Relaxed structures from a DFT study of these cases:
- the etch step (*Si)2(*SiH)SiH + Cl2(g) → (*Si)2SiHCl + *SiHCl (Cl2 breaking the Si-Si dimer bond) on Si(100)-(2×1), with one H on each dimer atom
- the etch step Cl2(g) → Cl (on its neighbour Si) + Cl (on the site's own Si), with the surface's Si-Si (the named bond) parted (the first reaction of Cl2 near the Si-Si dimer bond of (*Si)2(*SiH)SiH) on Si(100)-(2×1), with one H on each dimer atom

They can include metastable forms and reference structures, such as a clean host or a free molecule. Learned potentials proposed many of the starting structures, and made any amorphous part.

A slab (Cl2H24Si56), relaxed in r2SCAN+rVV10 with the first 32 atoms held:
82
Lattice="10.8715 0 0 0 10.8715 0 0 0 27.5" pbc="T T F"
H 0.806 0.806 6.005
H 6.239 0.804 6
H 1.912 1.912 6.005
H 7.35 1.914 6
H 3.524 3.524 6.005
H 8.957 3.522 6
H 4.63 4.63 6.005
H 10.068 4.632 6
H 0.804 6.239 6
H 6.242 6.242 6.005
H 7.348 7.348 6.005
H 1.914 7.35 6
H 3.522 8.957 6
H 8.959 8.959 6.005
H 4.632 10.068 6
H 10.066 10.066 6.005
Si 0 0 6.928
Si 5.436 0 6.928
Si 2.718 2.718 6.928
Si 8.154 2.718 6.928
Si 0 5.436 6.928
Si 5.436 5.436 6.928
Si 2.718 8.154 6.928
Si 8.154 8.154 6.928
Si 4.077 1.359 8.287
Si 9.513 1.359 8.287
Si 1.359 4.077 8.287
Si 6.795 4.077 8.287
Si 4.077 6.795 8.287
Si 9.513 6.795 8.287
Si 1.359 9.513 8.287
Si 6.795 9.513 8.287
Si 8.13 0.024 9.643
Si 5.459 2.696 9.644
Si 10.848 2.741 9.643
Si 8.175 5.413 9.644
Si 2.696 5.459 9.643
Si 0.025 8.13 9.643
Si 5.412 8.177 9.644
Si 2.742 10.846 9.643
Si 1.359 1.357 10.914
Si 4.078 4.078 10.919
Si 6.791 6.793 10.92
Si 9.514 9.515 10.914
Si 6.795 1.36 11.084
Si 9.51 4.076 11.083
Si 1.363 6.795 11.083
Si 4.077 9.512 11.086
Si 0.001 0 12.232
Si 2.72 2.713 12.228
Si 5.433 5.436 12.241
Si 8.157 8.152 12.227
Si 5.433 0.004 12.486
Si 8.151 2.719 12.488
Si 0.002 5.435 12.477
Si 2.72 8.154 12.49
Si 9.59 1.283 13.724
Si 4.001 1.441 13.729
Si 1.436 3.996 13.712
Si 6.715 4.152 13.733
Si 4.147 6.714 13.74
Si 9.443 6.872 13.716
Si 6.88 9.445 13.718
Si 1.283 9.592 13.726
Si 2.21 0.511 14.945
Si 0.507 2.214 14.94
Si 7.665 5.939 14.94
Si 5.962 7.641 14.925
Si 10.367 8.659 14.943
Si 8.667 10.364 14.945
Si 4.923 3.229 14.958
Si 3.209 4.922 14.951
H 2.586 0.133 16.34
H 0.127 2.596 16.332
H 5.302 2.845 16.349
H 2.78 5.282 16.332
H 8.057 5.572 16.331
H 5.605 8.06 16.326
H 10.743 8.276 16.336
H 8.282 10.74 16.338
Cl 5.254 6.226 17.81
Cl 4.795 4.726 19.079

A slab (Cl2H24Si56), relaxed in r2SCAN+rVV10 with the first 32 atoms held:
82
Lattice="10.8715 0 0 0 10.8715 0 0 0 27.5" pbc="T T F"
H 0.806 0.806 6.005
H 6.239 0.804 6
H 1.912 1.912 6.005
H 7.35 1.914 6
H 3.524 3.524 6.005
H 8.957 3.522 6
H 4.63 4.63 6.005
H 10.068 4.632 6
H 0.804 6.239 6
H 6.242 6.242 6.005
H 7.348 7.348 6.005
H 1.914 7.35 6
H 3.522 8.957 6
H 8.959 8.959 6.005
H 4.632 10.068 6
H 10.066 10.066 6.005
Si 0 0 6.928
Si 5.436 0 6.928
Si 2.718 2.718 6.928
Si 8.154 2.718 6.928
Si 0 5.436 6.928
Si 5.436 5.436 6.928
Si 2.718 8.154 6.928
Si 8.154 8.154 6.928
Si 4.077 1.359 8.287
Si 9.513 1.359 8.287
Si 1.359 4.077 8.287
Si 6.795 4.077 8.287
Si 4.077 6.795 8.287
Si 9.513 6.795 8.287
Si 1.359 9.513 8.287
Si 6.795 9.513 8.287
Si 8.13 0.025 9.643
Si 5.459 2.696 9.644
Si 10.848 2.741 9.643
Si 8.175 5.412 9.644
Si 2.696 5.459 9.643
Si 0.025 8.13 9.643
Si 5.412 8.177 9.644
Si 2.741 10.847 9.643
Si 1.359 1.357 10.915
Si 4.078 4.078 10.919
Si 6.791 6.793 10.92
Si 9.514 9.515 10.913
Si 6.795 1.36 11.085
Si 9.51 4.076 11.084
Si 1.363 6.796 11.083
Si 4.077 9.512 11.086
Si -0.001 0.001 12.233
Si 2.72 2.714 12.228
Si 5.432 5.436 12.242
Si 8.157 8.153 12.226
Si 5.433 0.004 12.486
Si 8.151 2.719 12.489
Si 0.003 5.435 12.477
Si 2.72 8.154 12.49
Si 9.59 1.283 13.726
Si 4.001 1.442 13.729
Si 1.436 3.998 13.712
Si 6.715 4.153 13.734
Si 4.147 6.715 13.741
Si 9.443 6.873 13.714
Si 6.881 9.444 13.716
Si 1.283 9.592 13.725
Si 2.209 0.512 14.943
Si 0.507 2.215 14.94
Si 7.665 5.941 14.939
Si 5.964 7.642 14.924
Si 10.368 8.659 14.942
Si 8.666 10.363 14.946
Si 4.923 3.23 14.959
Si 3.209 4.923 14.953
H 2.581 0.137 16.339
H 0.132 2.598 16.333
H 2.781 5.284 16.334
H 8.054 5.578 16.331
H 5.61 8.052 16.331
H 10.744 8.276 16.335
H 8.277 10.73 16.34
H 5.3 2.845 16.35
Cl 5.256 6.261 17.818
Cl 4.844 4.736 19.074

A slab (Cl2H24Si56), relaxed in r2SCAN+rVV10 with the first 32 atoms held:
82
Lattice="10.8715 0 0 0 10.8715 0 0 0 27.5" pbc="T T F"
H 0.806 0.806 6.005
H 6.239 0.804 6
H 1.912 1.912 6.005
H 7.35 1.914 6
H 3.524 3.524 6.005
H 8.957 3.522 6
H 4.63 4.63 6.005
H 10.068 4.632 6
H 0.804 6.239 6
H 6.242 6.242 6.005
H 7.348 7.348 6.005
H 1.914 7.35 6
H 3.522 8.957 6
H 8.959 8.959 6.005
H 4.632 10.068 6
H 10.066 10.066 6.005
Si 0 0 6.928
Si 5.436 0 6.928
Si 2.718 2.718 6.928
Si 8.154 2.718 6.928
Si 0 5.436 6.928
Si 5.436 5.436 6.928
Si 2.718 8.154 6.928
Si 8.154 8.154 6.928
Si 4.077 1.359 8.287
Si 9.513 1.359 8.287
Si 1.359 4.077 8.287
Si 6.795 4.077 8.287
Si 4.077 6.795 8.287
Si 9.513 6.795 8.287
Si 1.359 9.513 8.287
Si 6.795 9.513 8.287
Si 8.13 0.025 9.643
Si 5.459 2.696 9.644
Si 10.847 2.742 9.643
Si 8.176 5.412 9.643
Si 2.696 5.459 9.644
Si 0.025 8.13 9.643
Si 5.412 8.176 9.643
Si 2.741 10.847 9.643
Si 1.358 1.358 10.914
Si 4.078 4.078 10.919
Si 6.793 6.793 10.918
Si 9.515 9.515 10.914
Si 6.795 1.361 11.085
Si 9.511 4.077 11.085
Si 1.361 6.795 11.085
Si 4.077 9.51 11.084
Si 0.001 0.001 12.232
Si 2.716 2.717 12.227
Si 5.436 5.435 12.241
Si 8.155 8.155 12.225
Si 5.435 0.001 12.482
Si 8.152 2.72 12.489
Si 0.001 5.435 12.483
Si 2.72 8.152 12.49
Si 9.591 1.283 13.725
Si 3.999 1.437 13.719
Si 1.437 3.999 13.72
Si 6.715 4.152 13.737
Si 4.152 6.714 13.737
Si 9.44 6.877 13.716
Si 6.877 9.439 13.716
Si 1.283 9.591 13.726
Si 2.212 0.509 14.942
Si 0.509 2.212 14.942
Si 7.654 5.947 14.941
Si 5.947 7.655 14.941
Si 10.365 8.662 14.943
Si 8.662 10.365 14.943
Si 4.923 3.217 14.951
Si 3.218 4.923 14.952
H 2.593 0.133 16.336
H 0.132 2.592 16.336
H 5.297 2.805 16.335
H 2.809 5.298 16.336
H 8.062 5.582 16.331
H 5.582 8.062 16.331
H 10.74 8.279 16.336
H 8.279 10.74 16.336
Cl 5.557 5.527 17.895
Cl 4.348 4.36 18.982

A slab (Cl2H24Si56), relaxed in r2SCAN+rVV10 with the first 32 atoms held:
82
Lattice="10.8715 0 0 0 10.8715 0 0 0 27.5" pbc="T T F"
H 0.806 0.806 6.005
H 6.239 0.804 6
H 1.912 1.912 6.005
H 7.35 1.914 6
H 3.524 3.524 6.005
H 8.957 3.522 6
H 4.63 4.63 6.005
H 10.068 4.632 6
H 0.804 6.239 6
H 6.242 6.242 6.005
H 7.348 7.348 6.005
H 1.914 7.35 6
H 3.522 8.957 6
H 8.959 8.959 6.005
H 4.632 10.068 6
H 10.066 10.066 6.005
Si 0 0 6.928
Si 5.436 0 6.928
Si 2.718 2.718 6.928
Si 8.154 2.718 6.928
Si 0 5.436 6.928
Si 5.436 5.436 6.928
Si 2.718 8.154 6.928
Si 8.154 8.154 6.928
Si 4.077 1.359 8.287
Si 9.513 1.359 8.287
Si 1.359 4.077 8.287
Si 6.795 4.077 8.287
Si 4.077 6.795 8.287
Si 9.513 6.795 8.287
Si 1.359 9.513 8.287
Si 6.795 9.513 8.287
Si 8.13 0.024 9.643
Si 5.459 2.696 9.644
Si 10.848 2.741 9.644
Si 8.175 5.412 9.644
Si 2.696 5.459 9.643
Si 0.025 8.13 9.643
Si 5.412 8.177 9.644
Si 2.741 10.847 9.643
Si 1.359 1.357 10.915
Si 4.078 4.078 10.919
Si 6.791 6.793 10.919
Si 9.515 9.515 10.913
Si 6.795 1.361 11.084
Si 9.51 4.076 11.084
Si 1.362 6.795 11.083
Si 4.077 9.512 11.086
Si 0 0 12.232
Si 2.719 2.713 12.228
Si 5.432 5.437 12.242
Si 8.158 8.152 12.225
Si 5.433 0.005 12.484
Si 8.151 2.719 12.489
Si 0.002 5.434 12.478
Si 2.719 8.154 12.49
Si 9.59 1.282 13.726
Si 4.001 1.441 13.73
Si 1.436 3.996 13.713
Si 6.714 4.153 13.735
Si 4.146 6.715 13.74
Si 9.443 6.872 13.716
Si 6.881 9.445 13.713
Si 1.283 9.592 13.727
Si 2.212 0.509 14.947
Si 0.508 2.213 14.942
Si 7.663 5.94 14.941
Si 5.962 7.645 14.921
Si 10.367 8.659 14.943
Si 8.665 10.363 14.945
Si 4.922 3.23 14.959
Si 3.208 4.923 14.953
H 2.592 0.129 16.34
H 0.125 2.596 16.332
H 2.778 5.282 16.333
H 8.052 5.576 16.334
H 5.608 8.071 16.322
H 10.741 8.277 16.336
H 8.275 10.733 16.337
H 5.3 2.846 16.35
Cl 5.215 6.288 17.801
Cl 4.721 4.8 19.074

A slab (Cl2H24Si56), relaxed in r2SCAN+rVV10 with the first 32 atoms held:
82
Lattice="10.8715 0 0 0 10.8715 0 0 0 27.5" pbc="T T F"
H 0.806 0.806 6.006
H 6.239 0.804 6
H 1.912 1.912 6.006
H 7.35 1.914 6
H 3.524 3.524 6.006
H 8.957 3.522 6
H 4.63 4.63 6.006
H 10.068 4.632 6
H 0.804 6.239 6
H 6.242 6.242 6.006
H 7.348 7.348 6.006
H 1.914 7.35 6
H 3.522 8.957 6
H 8.959 8.959 6.006
H 4.632 10.068 6
H 10.066 10.066 6.006
Si 0 0 6.928
Si 5.436 0 6.928
Si 2.718 2.718 6.928
Si 8.154 2.718 6.928
Si 0 5.436 6.928
Si 5.436 5.436 6.928
Si 2.718 8.154 6.928
Si 8.154 8.154 6.928
Si 4.077 1.359 8.287
Si 9.513 1.359 8.287
Si 1.359 4.077 8.287
Si 6.795 4.077 8.287
Si 4.077 6.795 8.287
Si 9.513 6.795 8.287
Si 1.359 9.513 8.287
Si 6.795 9.513 8.287
Si 8.131 0.023 9.644
Si 5.462 2.692 9.647
Si 10.87 2.733 9.641
Si 8.156 5.421 9.642
Si 2.692 5.462 9.647
Si 0.024 8.131 9.645
Si 5.421 8.156 9.641
Si 2.733 10.87 9.642
Si 4.077 4.077 10.918
Si 9.513 9.513 10.918
Si 1.388 1.389 10.964
Si 9.513 4.077 11.029
Si 6.765 6.766 10.964
Si 4.077 9.513 11.029
Si 6.798 1.356 11.089
Si 1.357 6.797 11.09
Si 0.007 0.007 12.231
Si 8.147 8.147 12.231
Si 2.763 2.763 12.307
Si 5.391 5.391 12.306
Si 8.192 2.731 12.448
Si 10.834 5.421 12.449
Si 2.733 8.192 12.449
Si 5.423 10.834 12.448
Si 9.596 1.286 13.718
Si 4.018 1.381 13.733
Si 1.382 4.016 13.737
Si 6.773 4.136 13.732
Si 4.137 6.772 13.737
Si 9.43 6.868 13.717
Si 6.868 9.43 13.718
Si 1.286 9.596 13.717
Si 10.362 8.663 14.926
Si 8.664 10.362 14.927
Si 2.208 0.499 14.965
Si 0.501 2.205 14.967
Si 5.693 2.461 14.977
Si 2.44 5.714 14.972
Si 7.654 5.946 14.965
H 1.387 6.766 15.044
Si 5.948 7.653 14.967
H 6.742 1.413 15.129
H 10.727 8.298 16.326
H 8.299 10.726 16.326
H 2.58 0.11 16.356
H 0.112 2.576 16.358
H 8.043 5.574 16.356
H 5.578 8.041 16.358
Cl 5.206 2.949 16.921
Cl 2.839 5.316 16.956

A slab (Cl2H24Si56), relaxed in r2SCAN+rVV10 with the first 32 atoms held:
82
Lattice="10.8715 0 0 0 10.8715 0 0 0 27.5" pbc="T T F"
H 0.806 0.806 6.005
H 6.239 0.804 6
H 1.912 1.912 6.005
H 7.35 1.914 6
H 3.524 3.524 6.005
H 8.957 3.522 6
H 4.63 4.63 6.005
H 10.068 4.632 6
H 0.804 6.239 6
H 6.242 6.242 6.005
H 7.348 7.348 6.005
H 1.914 7.35 6
H 3.522 8.957 6
H 8.959 8.959 6.005
H 4.632 10.068 6
H 10.066 10.066 6.005
Si 0 0 6.928
Si 5.436 0 6.928
Si 2.718 2.718 6.928
Si 8.154 2.718 6.928
Si 0 5.436 6.928
Si 5.436 5.436 6.928
Si 2.718 8.154 6.928
Si 8.154 8.154 6.928
Si 4.077 1.359 8.287
Si 9.513 1.359 8.287
Si 1.359 4.077 8.287
Si 6.795 4.077 8.287
Si 4.077 6.795 8.287
Si 9.513 6.795 8.287
Si 1.359 9.513 8.287
Si 6.795 9.513 8.287
Si 8.133 0.021 9.644
Si 5.462 2.692 9.646
Si 10.869 2.734 9.641
Si 8.154 5.422 9.641
Si 2.692 5.462 9.646
Si 0.024 8.129 9.644
Si 5.421 8.157 9.641
Si 2.732 10.87 9.642
Si 4.077 4.078 10.92
Si 9.512 9.513 10.919
Si 1.387 1.388 10.965
Si 9.512 4.077 11.028
Si 6.765 6.766 10.963
Si 4.078 9.514 11.029
Si 6.798 1.356 11.087
Si 1.357 6.798 11.089
Si 0.007 0.008 12.232
Si 8.146 8.146 12.231
Si 2.762 2.764 12.307
Si 5.392 5.392 12.308
Si 8.192 2.729 12.447
Si 10.834 5.42 12.448
Si 2.734 8.191 12.448
Si 5.426 10.834 12.447
Si 9.596 1.284 13.719
Si 4.02 1.381 13.731
Si 1.381 4.017 13.74
Si 6.773 4.135 13.731
Si 4.139 6.774 13.74
Si 9.43 6.866 13.716
Si 6.869 9.429 13.72
Si 1.287 9.596 13.717
Si 10.363 8.663 14.925
Si 8.663 10.362 14.929
Si 2.21 0.499 14.966
Si 0.501 2.204 14.968
Si 5.685 2.469 14.98
Si 2.43 5.725 14.97
Si 7.655 5.944 14.965
H 1.375 6.778 15.011
Si 5.95 7.652 14.971
H 6.732 1.425 15.174
H 10.729 8.304 16.326
H 8.299 10.726 16.329
H 2.583 0.111 16.356
H 0.111 2.573 16.359
H 8.041 5.568 16.356
H 5.579 8.04 16.361
Cl 5.159 2.999 16.902
Cl 2.791 5.369 16.969
